Relaxed surfaces of LiV6O7 (R-3)

Miller indices refer to the conventional cell with roughly a = 7.9 Å, c = 7.4 Å. A slab's termination, or an adsorbate's site, needn't be the most stable one. Unless it was free, the lattice is the bulk crystal's, which may come from another functional.

A (3-2-12) slab (5 Li, 35 O and 30 V atoms), relaxed in r2SCAN:
70
Lattice="6.6722 0 0 -1.4614 9.3773 0 0 0 23.0921" pbc="T T F"
O 4.373 0.518 7.281
O 0.383 1.827 7.299
O 3.057 3.147 7.253
Li 0.962 3.875 7.311
O 5.578 4.512 7.273
V 3.531 5.15 7.335
O 1.557 5.904 7.275
O 4.188 7.221 7.319
O 0.193 8.55 7.324
V 2.392 1.202 7.362
V 5.072 2.51 7.356
V -0.487 6.469 7.36
V 2.174 7.889 7.401
V 4.852 9.238 7.382
Li 4.415 0.561 9.442
O 2.353 1.247 9.423
V 0.323 1.894 9.397
O 4.992 2.582 9.404
V 2.982 3.218 9.392
O 0.999 3.905 9.418
V 5.712 4.583 9.403
O 3.712 5.254 9.404
V 1.701 5.915 9.387
O -0.263 6.597 9.409
V 4.417 7.284 9.43
O 2.407 7.921 9.44
V 0.391 8.609 9.439
O 5.037 9.256 9.427
O 0.485 1.936 11.546
V 5.157 2.602 11.53
O 3.191 3.274 11.523
V 1.208 3.97 11.526
O 5.861 4.599 11.536
V 3.856 5.293 11.546
O 1.822 5.941 11.53
Li -0.246 6.625 11.546
V 2.325 7.957 11.546
O 4.452 0.598 11.569
V 2.484 1.27 11.563
O 4.359 7.308 11.562
O 0.32 8.65 11.556
V 4.973 9.279 11.567
V 4.66 0.655 13.699
O 2.65 1.291 13.689
V 0.647 1.979 13.695
O 5.289 2.626 13.67
Li 3.226 3.312 13.651
O 1.144 3.994 13.667
V 5.79 4.641 13.653
O 3.774 5.328 13.652
V 1.764 5.966 13.662
O -0.228 6.653 13.683
V 4.48 7.334 13.704
O 2.469 7.996 13.688
V 0.47 8.667 13.689
O 5.182 9.344 13.675
V 2.568 1.363 15.736
V 5.249 2.672 15.731
V 1.329 4.012 15.712
V 4.007 5.36 15.691
V -0.004 6.781 15.732
O 4.583 0.727 15.838
O 0.586 2.047 15.793
O 3.268 3.355 15.812
O -0.684 4.7 15.769
O 1.994 6.029 15.774
O 4.625 7.345 15.817
V 2.651 8.1 15.757
O 0.603 8.738 15.819
Li -1.451 9.372 15.777

A (02-21) slab (4 Li, 28 O and 24 V atoms, net moment 1.3 μB), relaxed in r2SCAN with the first 20 atoms held:
56
Lattice="6.6722 0 0 1.9975 6.4262 0 0 0 26.7398" pbc="T T F"
V 6.911 1.494 11.258
O 2.221 0.841 11.482
V 4.184 0.2 11.702
O 8.185 6.004 11.93
V 3.516 5.382 12.158
O 5.478 4.74 12.379
V 7.461 4.087 12.602
O 2.807 3.493 12.806
V 4.811 2.829 13.024
O 6.847 2.228 13.259
Li 2.243 1.579 13.48
O 4.311 0.93 13.701
V 6.347 0.328 13.936
O 3.677 6.091 14.155
V 5.695 5.497 14.358
O 7.678 4.843 14.582
V 2.968 4.202 14.802
O 4.971 3.58 15.031
V 6.974 2.958 15.259
O 2.265 2.317 15.479
Li 2.258 6.064 7.395
O 4.101 5.599 7.608
V 6.022 5.134 7.811
O 1.478 4.437 7.998
V 3.485 3.808 8.274
O 5.476 3.271 8.415
V 7.407 2.661 8.679
V 4.73 1.391 8.938
O 2.72 1.988 8.895
O 6.697 0.748 9.229
V 2.021 0.094 9.477
O 6.055 5.966 9.675
V 8.04 5.265 9.911
O 3.407 4.641 10.155
Li 5.467 3.972 10.421
O 7.546 3.355 10.607
V 2.906 2.744 10.85
O 4.89 2.08 11.048
V 4.244 1.655 15.702
O 6.268 1.081 15.921
V 1.597 0.421 16.136
O 5.607 6.207 16.36
Li 7.686 5.581 16.539
O 3.054 4.945 16.815
V 5.07 4.294 17.116
O 7.073 3.634 17.225
O 4.439 2.357 17.644
V 2.424 3.071 17.56
V 6.444 1.748 17.943
O 1.774 1.153 18.102
V 3.766 0.482 18.293
O 7.703 6.393 18.598
V 2.955 5.691 18.736
O 4.939 5.175 18.984
V 6.877 4.498 19.054
O 2.108 4.02 19.275

A (10-11) slab (3 Li, 21 O and 18 V atoms, net moment 0.6 μB), relaxed in r2SCAN with the first 18 atoms held:
42
Lattice="5.0804 0 0 0.8604 5.1682 0 0 0 29.3729" pbc="T T F"
V 1.83 2.231 11.638
O 0.973 4.159 11.968
Li 4.329 0.956 12.343
O 3.465 2.921 12.718
V 2.608 4.849 13.047
O 0.93 1.601 13.435
V 5.142 3.498 13.778
O 3.475 0.231 14.155
V 2.674 2.111 14.524
O 1.844 4.018 14.874
V 0.152 0.758 15.224
O 4.432 2.638 15.593
V 3.626 4.539 15.97
O 1.896 1.267 16.313
V 1.079 3.187 16.701
O 5.302 5.115 17.03
Li 3.578 1.912 17.405
O 2.714 3.877 17.78
Li 5.141 0.405 7.435
O 4.31 2.086 7.798
V 3.224 3.866 8.026
O 1.658 0.687 8.433
V 0.843 2.605 8.699
O 5.054 4.467 9.064
V 3.403 1.188 9.442
O 2.611 3.082 9.845
V 1.738 4.968 10.121
O 5.209 1.697 10.512
V 4.381 3.593 10.904
O 2.616 0.295 11.234
V 1 0.639 18.114
O 5.27 2.554 18.502
V 4.395 4.454 18.817
O 2.686 1.168 19.263
V 1.915 3.088 19.641
O 1.076 5.008 19.912
V 4.438 1.736 20.366
O 3.675 3.651 20.593
V 2.03 0.38 21.106
O 1.138 2.167 21.317
V 5.487 4.029 21.599
O 3.671 0.634 21.915

A (3-1-21) slab (5 Li, 35 O and 30 V atoms, net moment 0.7 μB), relaxed in r2SCAN with the first 26 atoms held:
70
Lattice="5.2393 0 0 2.7508 10.4352 0 0 0 26.5697" pbc="T T F"
O 2.673 7.941 11.129
V 7.123 9.901 11.287
O 3.564 1.424 11.423
V 2.738 3.372 11.609
O 1.789 5.208 11.825
V 6.184 7.085 11.996
O 5.378 9.08 12.143
V 1.821 0.639 12.29
O 0.977 2.516 12.46
V 5.267 4.351 12.677
O 4.441 6.3 12.863
V 3.633 8.258 12.998
O 2.844 10.218 13.156
Li 4.42 1.671 13.358
O 3.507 3.559 13.56
V 2.718 5.518 13.719
O 7.149 7.477 13.854
V 6.323 9.425 14.04
O 2.623 0.826 14.256
V 1.779 2.703 14.427
O 6.212 4.697 14.574
V 5.406 6.692 14.721
O 4.562 8.569 14.892
V 3.613 10.404 15.108
O 5.275 1.918 15.294
V 4.467 3.876 15.429
O 6.004 7.584 7.505
O 1.532 0.826 7.628
V 5.134 9.466 7.618
V 0.819 2.563 7.939
O 5.191 4.57 8.114
V 4.538 6.528 8.17
O 3.613 8.481 8.38
Li 5.242 0.013 8.63
O 4.302 1.996 8.746
V 3.476 3.904 8.904
O 2.77 5.821 9.063
V 7.107 7.686 9.063
O 6.227 9.601 9.349
V 2.594 1.067 9.458
O 1.766 3.042 9.71
V 6.261 5.012 9.821
O 5.38 6.857 10.037
V 4.427 8.703 10.283
O 0.871 0.243 10.444
V 5.269 2.207 10.581
O 4.513 4.162 10.736
Li 3.569 6.058 10.924
O 3.681 5.82 15.6
Li 2.813 7.745 15.781
O 7.095 9.602 15.965
V 3.581 1.112 16.147
O 2.753 3.075 16.269
V 1.935 5.034 16.445
O 6.181 6.829 16.691
V 5.365 8.712 16.883
O 1.826 0.283 17
V 1.032 2.269 17.243
O 5.389 4.202 17.375
V 4.461 6.1 17.642
O 3.579 7.994 17.639
V 2.827 9.945 17.889
O 4.549 1.427 17.972
Li 3.699 3.214 18.148
O 2.667 5.308 18.364
V 7.129 7.258 18.456
O 6.353 9.145 18.637
V 2.867 0.582 18.745
O 2.109 2.412 19.055
V 1.305 4.115 19.091
